Relaxed structures from a DFT study of these cases:
- a 2-atom Mo cluster on Mo(110)
- a single Mo adatom on Mo(110)
- a 3-atom Mo cluster on Mo(110)
- a 4-atom Mo cluster on Mo(110)
- a 5-atom Mo cluster on Mo(110)
- a 6-atom Mo cluster on Mo(110)

They can include metastable forms and reference structures, such as a clean host or a free molecule. Learned potentials proposed many of the starting structures, and made any amorphous part.

A slab (Mo97), relaxed in r2SCAN+rVV10 with the first 48 atoms held:
97
Lattice="10.8887 -7.6995 0 7.2591 10.266 0 0 0 25.2" pbc="T T F"
Mo 7.259 -5.133 2
Mo 9.981 -5.133 2
Mo 3.63 -2.566 2
Mo 6.352 -2.566 2
Mo 9.074 -2.566 2
Mo 11.796 -2.566 2
Mo 0 0 2
Mo 2.722 0 2
Mo 5.444 0 2
Mo 8.166 0 2
Mo 10.889 0 2
Mo 13.611 0 2
Mo 1.815 2.566 2
Mo 4.537 2.566 2
Mo 7.259 2.566 2
Mo 9.981 2.566 2
Mo 12.704 2.566 2
Mo 15.426 2.566 2
Mo 3.63 5.133 2
Mo 6.352 5.133 2
Mo 9.074 5.133 2
Mo 11.796 5.133 2
Mo 5.444 7.7 2
Mo 8.166 7.7 2
Mo 9.074 -6.416 4.223
Mo 5.444 -3.85 4.223
Mo 8.166 -3.85 4.223
Mo 10.889 -3.85 4.223
Mo 1.815 -1.283 4.223
Mo 4.537 -1.283 4.223
Mo 7.259 -1.283 4.223
Mo 9.981 -1.283 4.223
Mo 12.704 -1.283 4.223
Mo 0.907 1.283 4.223
Mo 3.63 1.283 4.223
Mo 6.352 1.283 4.223
Mo 9.074 1.283 4.223
Mo 11.796 1.283 4.223
Mo 14.518 1.283 4.223
Mo 2.722 3.85 4.223
Mo 5.444 3.85 4.223
Mo 8.166 3.85 4.223
Mo 10.889 3.85 4.223
Mo 13.611 3.85 4.223
Mo 4.537 6.416 4.223
Mo 7.259 6.416 4.223
Mo 9.981 6.416 4.223
Mo 6.352 8.983 4.223
Mo 9.055 -2.593 6.427
Mo 10.889 -0.001 6.426
Mo 12.722 2.594 6.427
Mo 7.259 -5.133 6.462
Mo 9.986 -5.139 6.458
Mo 3.628 -2.565 6.451
Mo 6.343 -2.564 6.458
Mo 11.792 -2.575 6.453
Mo 14.51 -2.56 6.46
Mo 0.001 -0.001 6.451
Mo 2.724 0.003 6.451
Mo 5.447 0.002 6.453
Mo 8.161 -0.007 6.454
Mo 13.618 0.006 6.453
Mo 1.816 2.569 6.453
Mo 4.538 2.567 6.457
Mo 7.268 2.56 6.46
Mo 9.986 2.575 6.453
Mo 15.433 2.564 6.458
Mo 6.351 5.132 6.457
Mo 9.073 5.13 6.453
Mo 11.791 5.14 6.458
Mo 5.442 7.698 6.453
Mo 8.165 7.697 6.451
Mo 9.081 -6.421 8.585
Mo 10.916 -3.864 8.603
Mo 5.439 -3.846 8.584
Mo 8.176 -3.837 8.563
Mo 13.612 -3.838 8.601
Mo 1.815 -1.284 8.58
Mo 4.529 -1.279 8.588
Mo 7.235 -1.262 8.604
Mo 9.973 -1.294 8.604
Mo 15.415 -1.289 8.601
Mo 0.912 1.28 8.586
Mo 3.63 1.284 8.586
Mo 6.363 1.287 8.599
Mo 11.804 1.294 8.604
Mo 14.54 1.263 8.603
Mo 8.166 3.837 8.598
Mo 13.601 3.836 8.562
Mo 5.442 3.851 8.587
Mo 10.861 3.865 8.604
Mo 7.259 6.415 8.586
Mo 9.975 6.421 8.588
Mo 6.356 8.979 8.586
Mo 12.686 -1.271 8.694
Mo 9.094 1.268 8.695
Mo 10.886 0.003 10.395

A slab (Mo97), relaxed in RPBE with the first 48 atoms held:
97
Lattice="10.9981 -7.7769 0 7.3321 10.3691 0 0 0 25.4533" pbc="T T F"
Mo 7.332 -5.185 2.02
Mo 10.081 -5.185 2.02
Mo 3.667 -2.592 2.02
Mo 6.416 -2.592 2.02
Mo 9.165 -2.592 2.02
Mo 11.915 -2.592 2.02
Mo 0 0 2.02
Mo 2.749 0 2.02
Mo 5.499 0 2.02
Mo 8.248 0 2.02
Mo 10.998 0 2.02
Mo 13.748 0 2.02
Mo 1.833 2.592 2.02
Mo 4.583 2.592 2.02
Mo 7.332 2.592 2.02
Mo 10.081 2.592 2.02
Mo 12.832 2.592 2.02
Mo 15.581 2.592 2.02
Mo 3.667 5.185 2.02
Mo 6.416 5.185 2.02
Mo 9.165 5.185 2.02
Mo 11.915 5.185 2.02
Mo 5.499 7.777 2.02
Mo 8.248 7.777 2.02
Mo 9.165 -6.481 4.265
Mo 5.499 -3.889 4.265
Mo 8.248 -3.889 4.265
Mo 10.998 -3.889 4.265
Mo 1.833 -1.296 4.265
Mo 4.583 -1.296 4.265
Mo 7.332 -1.296 4.265
Mo 10.081 -1.296 4.265
Mo 12.832 -1.296 4.265
Mo 0.916 1.296 4.265
Mo 3.667 1.296 4.265
Mo 6.416 1.296 4.265
Mo 9.165 1.296 4.265
Mo 11.915 1.296 4.265
Mo 14.664 1.296 4.265
Mo 2.749 3.889 4.265
Mo 5.499 3.889 4.265
Mo 8.248 3.889 4.265
Mo 10.998 3.889 4.265
Mo 13.748 3.889 4.265
Mo 4.583 6.48 4.265
Mo 7.332 6.48 4.265
Mo 10.081 6.48 4.265
Mo 6.416 9.073 4.265
Mo 7.332 -5.185 6.527
Mo 10.087 -5.191 6.523
Mo 3.664 -2.591 6.515
Mo 6.408 -2.59 6.524
Mo 9.146 -2.62 6.49
Mo 11.909 -2.599 6.521
Mo 14.655 -2.585 6.525
Mo 0.002 -0.001 6.515
Mo 2.752 0.003 6.517
Mo 5.502 0.002 6.518
Mo 8.244 -0.008 6.521
Mo 10.998 0 6.493
Mo 13.752 0.008 6.521
Mo 1.834 2.596 6.518
Mo 4.583 2.594 6.522
Mo 7.342 2.586 6.525
Mo 10.087 2.599 6.52
Mo 12.851 2.62 6.49
Mo 15.588 2.589 6.523
Mo 6.414 5.183 6.522
Mo 9.164 5.181 6.518
Mo 11.909 5.191 6.523
Mo 5.496 7.775 6.518
Mo 8.246 7.774 6.517
Mo 8.258 -3.876 8.638
Mo 13.739 3.875 8.638
Mo 9.171 -6.485 8.661
Mo 5.493 -3.884 8.661
Mo 11.024 -3.904 8.681
Mo 13.748 -3.875 8.677
Mo 1.834 -1.297 8.66
Mo 4.576 -1.293 8.664
Mo 7.308 -1.276 8.68
Mo 10.074 -1.307 8.696
Mo 15.568 -1.301 8.677
Mo 0.921 1.291 8.664
Mo 3.667 1.298 8.663
Mo 6.428 1.3 8.677
Mo 11.922 1.306 8.696
Mo 14.688 1.277 8.681
Mo 5.498 3.889 8.665
Mo 8.249 3.875 8.677
Mo 10.971 3.904 8.68
Mo 7.331 6.479 8.663
Mo 10.076 6.486 8.664
Mo 6.422 9.07 8.664
Mo 12.813 -1.284 8.775
Mo 9.183 1.283 8.776
Mo 10.996 0.001 10.498

A slab (Mo97), relaxed in PBEsol with the first 48 atoms held:
97
Lattice="10.8412 -7.6659 0 7.2275 10.2212 0 0 0 25.0901" pbc="T T F"
Mo 7.227 -5.111 1.991
Mo 9.938 -5.111 1.991
Mo 3.614 -2.555 1.991
Mo 6.324 -2.555 1.991
Mo 9.034 -2.555 1.991
Mo 11.745 -2.555 1.991
Mo 0 0 1.991
Mo 2.71 0 1.991
Mo 5.42 0 1.991
Mo 8.13 0 1.991
Mo 10.841 0 1.991
Mo 13.552 0 1.991
Mo 1.807 2.555 1.991
Mo 4.517 2.555 1.991
Mo 7.227 2.555 1.991
Mo 9.937 2.555 1.991
Mo 12.649 2.555 1.991
Mo 15.359 2.555 1.991
Mo 3.614 5.111 1.991
Mo 6.324 5.111 1.991
Mo 9.035 5.111 1.991
Mo 11.745 5.111 1.991
Mo 5.42 7.666 1.991
Mo 8.13 7.666 1.991
Mo 9.034 -6.388 4.205
Mo 5.42 -3.833 4.205
Mo 8.13 -3.833 4.205
Mo 10.841 -3.833 4.205
Mo 1.807 -1.277 4.205
Mo 4.517 -1.277 4.205
Mo 7.227 -1.278 4.205
Mo 9.938 -1.278 4.205
Mo 12.649 -1.277 4.205
Mo 0.903 1.277 4.205
Mo 3.614 1.277 4.205
Mo 6.324 1.277 4.205
Mo 9.034 1.277 4.205
Mo 11.745 1.277 4.205
Mo 14.455 1.277 4.205
Mo 2.71 3.833 4.205
Mo 5.42 3.833 4.205
Mo 8.13 3.833 4.205
Mo 10.841 3.833 4.205
Mo 13.552 3.833 4.205
Mo 4.517 6.388 4.205
Mo 7.227 6.388 4.205
Mo 9.938 6.388 4.205
Mo 6.324 8.944 4.205
Mo 7.227 -5.111 6.429
Mo 9.943 -5.116 6.426
Mo 3.612 -2.554 6.418
Mo 6.317 -2.553 6.426
Mo 9.018 -2.579 6.397
Mo 11.741 -2.561 6.424
Mo 14.447 -2.55 6.427
Mo 0.002 -0.001 6.418
Mo 2.712 0.003 6.42
Mo 5.424 0.002 6.42
Mo 8.127 -0.006 6.424
Mo 10.841 0 6.396
Mo 13.556 0.006 6.424
Mo 7.235 2.55 6.427
Mo 1.808 2.559 6.42
Mo 4.518 2.557 6.424
Mo 9.942 2.561 6.423
Mo 12.665 2.578 6.397
Mo 15.365 2.552 6.426
Mo 6.323 5.109 6.424
Mo 9.033 5.107 6.42
Mo 11.74 5.116 6.426
Mo 5.418 7.664 6.42
Mo 8.129 7.663 6.42
Mo 9.04 -6.392 8.538
Mo 5.415 -3.829 8.538
Mo 8.139 -3.822 8.518
Mo 1.807 -1.278 8.537
Mo 4.51 -1.276 8.54
Mo 0.908 1.272 8.54
Mo 3.615 1.279 8.539
Mo 5.42 3.833 8.541
Mo 13.544 3.821 8.518
Mo 7.226 6.386 8.539
Mo 9.934 6.394 8.54
Mo 6.331 8.942 8.54
Mo 10.867 -3.853 8.559
Mo 13.552 -3.822 8.553
Mo 7.2 -1.259 8.559
Mo 9.925 -1.295 8.564
Mo 12.632 -1.266 8.642
Mo 15.348 -1.281 8.554
Mo 6.334 1.282 8.554
Mo 9.05 1.267 8.643
Mo 11.757 1.295 8.564
Mo 14.482 1.26 8.559
Mo 8.131 3.822 8.554
Mo 10.815 3.852 8.559
Mo 10.839 0.001 10.337

A slab (Mo98), relaxed in r2SCAN+rVV10 with the first 48 atoms held:
98
Lattice="10.8887 -7.6995 0 7.2591 10.266 0 0 0 25.2" pbc="T T F"
Mo 7.259 -5.133 2
Mo 9.981 -5.133 2
Mo 3.63 -2.566 2
Mo 6.352 -2.566 2
Mo 9.074 -2.566 2
Mo 11.796 -2.566 2
Mo 0 0 2
Mo 2.722 0 2
Mo 5.444 0 2
Mo 8.166 0 2
Mo 10.889 0 2
Mo 13.611 0 2
Mo 1.815 2.566 2
Mo 4.537 2.566 2
Mo 7.259 2.566 2
Mo 9.981 2.566 2
Mo 12.704 2.566 2
Mo 15.426 2.566 2
Mo 3.63 5.133 2
Mo 6.352 5.133 2
Mo 9.074 5.133 2
Mo 11.796 5.133 2
Mo 5.444 7.7 2
Mo 8.166 7.7 2
Mo 9.074 -6.416 4.223
Mo 5.444 -3.85 4.223
Mo 8.166 -3.85 4.223
Mo 10.889 -3.85 4.223
Mo 1.815 -1.283 4.223
Mo 4.537 -1.283 4.223
Mo 7.259 -1.283 4.223
Mo 9.981 -1.283 4.223
Mo 12.704 -1.283 4.223
Mo 0.907 1.283 4.223
Mo 3.63 1.283 4.223
Mo 6.352 1.283 4.223
Mo 9.074 1.283 4.223
Mo 11.796 1.283 4.223
Mo 14.518 1.283 4.223
Mo 2.722 3.85 4.223
Mo 5.444 3.85 4.223
Mo 8.166 3.85 4.223
Mo 10.889 3.85 4.223
Mo 13.611 3.85 4.223
Mo 4.537 6.416 4.223
Mo 7.259 6.416 4.223
Mo 9.981 6.416 4.223
Mo 6.352 8.983 4.223
Mo 6.354 -2.566 6.441
Mo 9.071 -2.567 6.441
Mo 8.191 0.024 6.431
Mo 10.904 0.014 6.437
Mo 6.352 5.135 6.449
Mo 11.781 5.119 6.437
Mo 14.494 5.109 6.431
Mo 5.444 7.698 6.449
Mo 9.981 -5.139 6.454
Mo 12.701 -5.133 6.454
Mo 11.796 -2.562 6.461
Mo 14.512 -2.57 6.451
Mo 2.724 0 6.454
Mo 5.445 0.006 6.454
Mo 13.613 -0.002 6.454
Mo 4.536 2.571 6.451
Mo 7.257 2.572 6.456
Mo 9.979 2.575 6.464
Mo 12.706 2.558 6.464
Mo 15.428 2.561 6.456
Mo 9.072 5.135 6.454
Mo 8.172 7.703 6.451
Mo 10.888 7.695 6.461
Mo 7.26 10.262 6.451
Mo 9.113 -6.435 8.607
Mo 10.915 -3.867 8.646
Mo 13.589 -3.853 8.602
Mo 5.502 -3.821 8.65
Mo 1.836 -1.279 8.602
Mo 4.51 -1.267 8.646
Mo 12.706 -1.297 8.597
Mo 11.778 1.243 8.571
Mo 0.908 1.28 8.6
Mo 3.629 1.286 8.599
Mo 6.313 1.302 8.607
Mo 9.062 1.299 8.578
Mo 14.524 1.276 8.59
Mo 13.622 3.834 8.579
Mo 5.449 3.868 8.587
Mo 8.161 3.857 8.59
Mo 10.907 3.89 8.572
Mo 4.534 6.403 8.58
Mo 7.262 6.43 8.58
Mo 9.979 6.431 8.597
Mo 6.346 8.964 8.587
Mo 8.187 -3.917 8.665
Mo 9.923 -1.312 8.651
Mo 7.238 -1.216 8.666
Mo 8.926 -2.625 10.548
Mo 6.498 -2.508 10.547

A slab (Mo98), relaxed in RPBE with the first 48 atoms held:
98
Lattice="10.9981 -7.7769 0 7.3321 10.3691 0 0 0 25.4533" pbc="T T F"
Mo 7.332 -5.185 2.02
Mo 10.081 -5.185 2.02
Mo 3.667 -2.592 2.02
Mo 6.416 -2.592 2.02
Mo 9.165 -2.592 2.02
Mo 11.915 -2.592 2.02
Mo 0 0 2.02
Mo 2.749 0 2.02
Mo 5.499 0 2.02
Mo 8.248 0 2.02
Mo 10.998 0 2.02
Mo 13.748 0 2.02
Mo 1.833 2.592 2.02
Mo 4.583 2.592 2.02
Mo 7.332 2.592 2.02
Mo 10.081 2.592 2.02
Mo 12.832 2.592 2.02
Mo 15.581 2.592 2.02
Mo 3.667 5.185 2.02
Mo 6.416 5.185 2.02
Mo 9.165 5.185 2.02
Mo 11.915 5.185 2.02
Mo 5.499 7.777 2.02
Mo 8.248 7.777 2.02
Mo 9.165 -6.481 4.265
Mo 5.499 -3.889 4.265
Mo 8.248 -3.889 4.265
Mo 10.998 -3.889 4.265
Mo 1.833 -1.296 4.265
Mo 4.583 -1.296 4.265
Mo 7.332 -1.296 4.265
Mo 10.081 -1.296 4.265
Mo 12.832 -1.296 4.265
Mo 0.916 1.296 4.265
Mo 3.667 1.296 4.265
Mo 6.416 1.296 4.265
Mo 9.165 1.296 4.265
Mo 11.915 1.296 4.265
Mo 14.664 1.296 4.265
Mo 2.749 3.889 4.265
Mo 5.499 3.889 4.265
Mo 8.248 3.889 4.265
Mo 10.998 3.889 4.265
Mo 13.748 3.889 4.265
Mo 4.583 6.48 4.265
Mo 7.332 6.48 4.265
Mo 10.081 6.48 4.265
Mo 6.416 9.073 4.265
Mo 10.077 -5.189 6.521
Mo 12.827 -5.183 6.52
Mo 6.42 -2.591 6.511
Mo 9.16 -2.594 6.511
Mo 11.914 -2.586 6.527
Mo 14.657 -2.596 6.517
Mo 2.754 -0.001 6.52
Mo 5.503 0.004 6.521
Mo 8.278 0.023 6.494
Mo 11.014 0.013 6.498
Mo 13.751 -0.003 6.519
Mo 4.581 2.595 6.517
Mo 7.33 2.598 6.521
Mo 10.079 2.602 6.529
Mo 12.834 2.583 6.53
Mo 15.583 2.587 6.522
Mo 6.414 5.187 6.514
Mo 9.162 5.187 6.518
Mo 11.898 5.172 6.498
Mo 14.635 5.162 6.494
Mo 5.5 7.774 6.514
Mo 8.256 7.78 6.517
Mo 10.999 7.77 6.527
Mo 7.334 10.366 6.517
Mo 9.159 1.308 8.65
Mo 11.899 1.252 8.646
Mo 11.013 3.932 8.646
Mo 13.754 3.876 8.649
Mo 9.195 -6.497 8.68
Mo 5.561 -3.852 8.74
Mo 11.026 -3.909 8.728
Mo 13.724 -3.889 8.682
Mo 1.857 -1.296 8.682
Mo 4.555 -1.276 8.728
Mo 10.02 -1.332 8.74
Mo 12.829 -1.311 8.674
Mo 0.914 1.292 8.673
Mo 3.668 1.3 8.674
Mo 6.385 1.312 8.68
Mo 14.673 1.282 8.666
Mo 5.501 3.911 8.664
Mo 8.239 3.903 8.666
Mo 4.58 6.469 8.66
Mo 7.335 6.493 8.66
Mo 10.084 6.495 8.674
Mo 6.414 9.05 8.665
Mo 8.272 -3.954 8.762
Mo 7.309 -1.231 8.762
Mo 9.018 -2.651 10.661
Mo 6.564 -2.534 10.662

A slab (Mo98), relaxed in PBEsol with the first 48 atoms held:
98
Lattice="10.8412 -7.6659 0 7.2275 10.2212 0 0 0 25.0901" pbc="T T F"
Mo 7.227 -5.111 1.991
Mo 9.938 -5.111 1.991
Mo 3.614 -2.555 1.991
Mo 6.324 -2.555 1.991
Mo 9.034 -2.555 1.991
Mo 11.745 -2.555 1.991
Mo 0 0 1.991
Mo 2.71 0 1.991
Mo 5.42 0 1.991
Mo 8.13 0 1.991
Mo 10.841 0 1.991
Mo 13.552 0 1.991
Mo 1.807 2.555 1.991
Mo 4.517 2.555 1.991
Mo 7.227 2.555 1.991
Mo 9.937 2.555 1.991
Mo 12.649 2.555 1.991
Mo 15.359 2.555 1.991
Mo 3.614 5.111 1.991
Mo 6.324 5.111 1.991
Mo 9.035 5.111 1.991
Mo 11.745 5.111 1.991
Mo 5.42 7.666 1.991
Mo 8.13 7.666 1.991
Mo 9.034 -6.388 4.205
Mo 5.42 -3.833 4.205
Mo 8.13 -3.833 4.205
Mo 10.841 -3.833 4.205
Mo 1.807 -1.277 4.205
Mo 4.517 -1.277 4.205
Mo 7.227 -1.278 4.205
Mo 9.938 -1.278 4.205
Mo 12.649 -1.277 4.205
Mo 0.903 1.277 4.205
Mo 3.614 1.277 4.205
Mo 6.324 1.277 4.205
Mo 9.034 1.277 4.205
Mo 11.745 1.277 4.205
Mo 14.455 1.277 4.205
Mo 2.71 3.833 4.205
Mo 5.42 3.833 4.205
Mo 8.13 3.833 4.205
Mo 10.841 3.833 4.205
Mo 13.552 3.833 4.205
Mo 4.517 6.388 4.205
Mo 7.227 6.388 4.205
Mo 9.938 6.388 4.205
Mo 6.324 8.944 4.205
Mo 9.936 -5.116 6.423
Mo 12.645 -5.11 6.423
Mo 6.327 -2.552 6.413
Mo 9.031 -2.559 6.412
Mo 11.743 -2.551 6.429
Mo 14.448 -2.559 6.42
Mo 0.002 -0.003 6.42
Mo 2.714 -0.001 6.423
Mo 5.422 0.005 6.423
Mo 8.155 0.02 6.4
Mo 10.854 0.009 6.406
Mo 13.553 -0.004 6.422
Mo 12.65 2.546 6.432
Mo 15.36 2.55 6.424
Mo 4.515 2.558 6.419
Mo 7.226 2.561 6.424
Mo 9.935 2.565 6.432
Mo 6.323 5.113 6.417
Mo 9.032 5.114 6.422
Mo 11.732 5.102 6.406
Mo 14.43 5.091 6.4
Mo 5.422 7.664 6.416
Mo 8.138 7.67 6.42
Mo 10.842 7.662 6.429
Mo 11.731 1.239 8.526
Mo 9.027 1.294 8.53
Mo 14.461 1.263 8.544
Mo 8.125 3.848 8.544
Mo 13.559 3.816 8.53
Mo 5.423 3.853 8.541
Mo 10.854 3.872 8.525
Mo 4.515 6.379 8.536
Mo 7.229 6.397 8.536
Mo 6.322 8.924 8.541
Mo 9.065 -6.411 8.559
Mo 8.148 -3.903 8.621
Mo 10.866 -3.851 8.603
Mo 5.473 -3.804 8.611
Mo 13.532 -3.832 8.558
Mo 1.827 -1.279 8.558
Mo 4.493 -1.259 8.603
Mo 9.886 -1.306 8.61
Mo 12.648 -1.292 8.553
Mo 7.21 -1.208 8.621
Mo 0.903 1.273 8.551
Mo 3.615 1.282 8.551
Mo 6.293 1.3 8.559
Mo 9.938 6.403 8.553
Mo 8.886 -2.609 10.496
Mo 6.473 -2.501 10.497

A slab (Mo99), relaxed in r2SCAN+rVV10 with the first 48 atoms held:
99
Lattice="10.8887 -7.6995 0 7.2591 10.266 0 0 0 25.2" pbc="T T F"
Mo 7.259 -5.133 2
Mo 9.981 -5.133 2
Mo 3.63 -2.566 2
Mo 6.352 -2.566 2
Mo 9.074 -2.566 2
Mo 11.796 -2.566 2
Mo 0 0 2
Mo 2.722 0 2
Mo 5.444 0 2
Mo 8.166 0 2
Mo 10.889 0 2
Mo 13.611 0 2
Mo 1.815 2.566 2
Mo 4.537 2.566 2
Mo 7.259 2.566 2
Mo 9.981 2.566 2
Mo 12.704 2.566 2
Mo 15.426 2.566 2
Mo 3.63 5.133 2
Mo 6.352 5.133 2
Mo 9.074 5.133 2
Mo 11.796 5.133 2
Mo 5.444 7.7 2
Mo 8.166 7.7 2
Mo 9.074 -6.416 4.223
Mo 5.444 -3.85 4.223
Mo 8.166 -3.85 4.223
Mo 10.889 -3.85 4.223
Mo 1.815 -1.283 4.223
Mo 4.537 -1.283 4.223
Mo 7.259 -1.283 4.223
Mo 9.981 -1.283 4.223
Mo 12.704 -1.283 4.223
Mo 0.907 1.283 4.223
Mo 3.63 1.283 4.223
Mo 6.352 1.283 4.223
Mo 9.074 1.283 4.223
Mo 11.796 1.283 4.223
Mo 14.518 1.283 4.223
Mo 2.722 3.85 4.223
Mo 5.444 3.85 4.223
Mo 8.166 3.85 4.223
Mo 10.889 3.85 4.223
Mo 13.611 3.85 4.223
Mo 4.537 6.416 4.223
Mo 7.259 6.416 4.223
Mo 9.981 6.416 4.223
Mo 6.352 8.983 4.223
Mo 7.278 -5.121 6.435
Mo 3.634 -2.545 6.436
Mo 8.153 -0.019 6.438
Mo 10.867 -0.017 6.439
Mo 7.25 2.541 6.439
Mo 1.814 2.565 6.445
Mo 9.982 2.568 6.439
Mo 12.709 2.564 6.445
Mo 3.629 5.133 6.447
Mo 9.07 5.138 6.445
Mo 11.82 5.167 6.44
Mo 9.987 -5.135 6.451
Mo 6.356 -2.56 6.469
Mo 9.08 -2.574 6.46
Mo 11.8 -2.57 6.456
Mo 2.718 0.005 6.452
Mo 5.435 0.003 6.46
Mo 13.608 -0.009 6.46
Mo 4.533 2.569 6.457
Mo 15.432 2.572 6.46
Mo 6.344 5.127 6.46
Mo 5.444 7.699 6.459
Mo 8.169 7.707 6.46
Mo 7.255 10.26 6.45
Mo 8.175 -3.882 8.572
Mo 10.897 -3.861 8.587
Mo 5.458 -3.83 8.585
Mo 4.503 -1.286 8.573
Mo 9.997 -1.28 8.574
Mo 12.736 -1.297 8.613
Mo 7.287 -1.243 8.567
Mo 0.9 1.273 8.58
Mo 3.616 1.287 8.587
Mo 6.349 1.299 8.574
Mo 9.108 1.332 8.642
Mo 2.709 3.832 8.586
Mo 16.341 3.836 8.598
Mo 5.421 3.876 8.613
Mo 4.538 6.417 8.61
Mo 6.335 8.96 8.62
Mo 9.058 8.986 8.598
Mo 11.834 1.247 8.69
Mo 14.544 1.262 8.663
Mo 13.584 3.828 8.652
Mo 8.119 3.873 8.69
Mo 10.913 3.884 8.667
Mo 7.231 6.433 8.663
Mo 9.97 6.384 8.652
Mo 12.629 2.568 10.54
Mo 9.101 5.062 10.54
Mo 10.034 2.642 10.576

A slab (Mo99), relaxed in RPBE with the first 48 atoms held:
99
Lattice="10.9981 -7.7769 0 7.3321 10.3691 0 0 0 25.4533" pbc="T T F"
Mo 7.332 -5.185 2.02
Mo 10.081 -5.185 2.02
Mo 3.667 -2.592 2.02
Mo 6.416 -2.592 2.02
Mo 9.165 -2.592 2.02
Mo 11.915 -2.592 2.02
Mo 0 0 2.02
Mo 2.749 0 2.02
Mo 5.499 0 2.02
Mo 8.248 0 2.02
Mo 10.998 0 2.02
Mo 13.748 0 2.02
Mo 1.833 2.592 2.02
Mo 4.583 2.592 2.02
Mo 7.332 2.592 2.02
Mo 10.081 2.592 2.02
Mo 12.832 2.592 2.02
Mo 15.581 2.592 2.02
Mo 3.667 5.185 2.02
Mo 6.416 5.185 2.02
Mo 9.165 5.185 2.02
Mo 11.915 5.185 2.02
Mo 5.499 7.777 2.02
Mo 8.248 7.777 2.02
Mo 9.165 -6.481 4.265
Mo 5.499 -3.889 4.265
Mo 8.248 -3.889 4.265
Mo 10.998 -3.889 4.265
Mo 1.833 -1.296 4.265
Mo 4.583 -1.296 4.265
Mo 7.332 -1.296 4.265
Mo 10.081 -1.296 4.265
Mo 12.832 -1.296 4.265
Mo 0.916 1.296 4.265
Mo 3.667 1.296 4.265
Mo 6.416 1.296 4.265
Mo 9.165 1.296 4.265
Mo 11.915 1.296 4.265
Mo 14.664 1.296 4.265
Mo 2.749 3.889 4.265
Mo 5.499 3.889 4.265
Mo 8.248 3.889 4.265
Mo 10.998 3.889 4.265
Mo 13.748 3.889 4.265
Mo 4.583 6.48 4.265
Mo 7.332 6.48 4.265
Mo 10.081 6.48 4.265
Mo 6.416 9.073 4.265
Mo 7.351 -5.173 6.497
Mo 10.088 -5.188 6.516
Mo 3.671 -2.57 6.497
Mo 6.421 -2.585 6.534
Mo 9.172 -2.6 6.524
Mo 11.919 -2.594 6.521
Mo 2.744 0.005 6.517
Mo 5.489 0.004 6.525
Mo 8.236 -0.019 6.499
Mo 10.973 -0.015 6.501
Mo 13.742 -0.006 6.526
Mo 1.832 2.591 6.51
Mo 4.58 2.596 6.521
Mo 7.326 2.564 6.501
Mo 10.084 2.596 6.51
Mo 12.834 2.591 6.513
Mo 15.584 2.598 6.526
Mo 3.666 5.185 6.511
Mo 6.411 5.177 6.526
Mo 9.163 5.187 6.513
Mo 11.94 5.22 6.504
Mo 5.498 7.776 6.523
Mo 8.253 7.782 6.526
Mo 7.326 10.361 6.515
Mo 8.258 -3.923 8.647
Mo 4.547 -1.299 8.647
Mo 7.363 -1.253 8.641
Mo 10.096 -1.291 8.648
Mo 6.416 1.312 8.648
Mo 5.514 -3.866 8.655
Mo 11.007 -3.901 8.664
Mo 12.859 -1.312 8.686
Mo 0.91 1.287 8.66
Mo 3.651 1.3 8.664
Mo 14.69 1.272 8.739
Mo 9.204 1.35 8.73
Mo 2.733 3.865 8.664
Mo 5.475 3.91 8.686
Mo 13.718 3.863 8.741
Mo 16.505 3.877 8.674
Mo 10.067 6.444 8.741
Mo 4.582 6.481 8.686
Mo 7.3 6.497 8.739
Mo 6.4 9.05 8.697
Mo 9.152 9.076 8.674
Mo 11.951 1.261 8.783
Mo 8.203 3.911 8.783
Mo 11.027 3.93 8.762
Mo 12.751 2.588 10.649
Mo 9.188 5.107 10.649
Mo 10.141 2.676 10.69
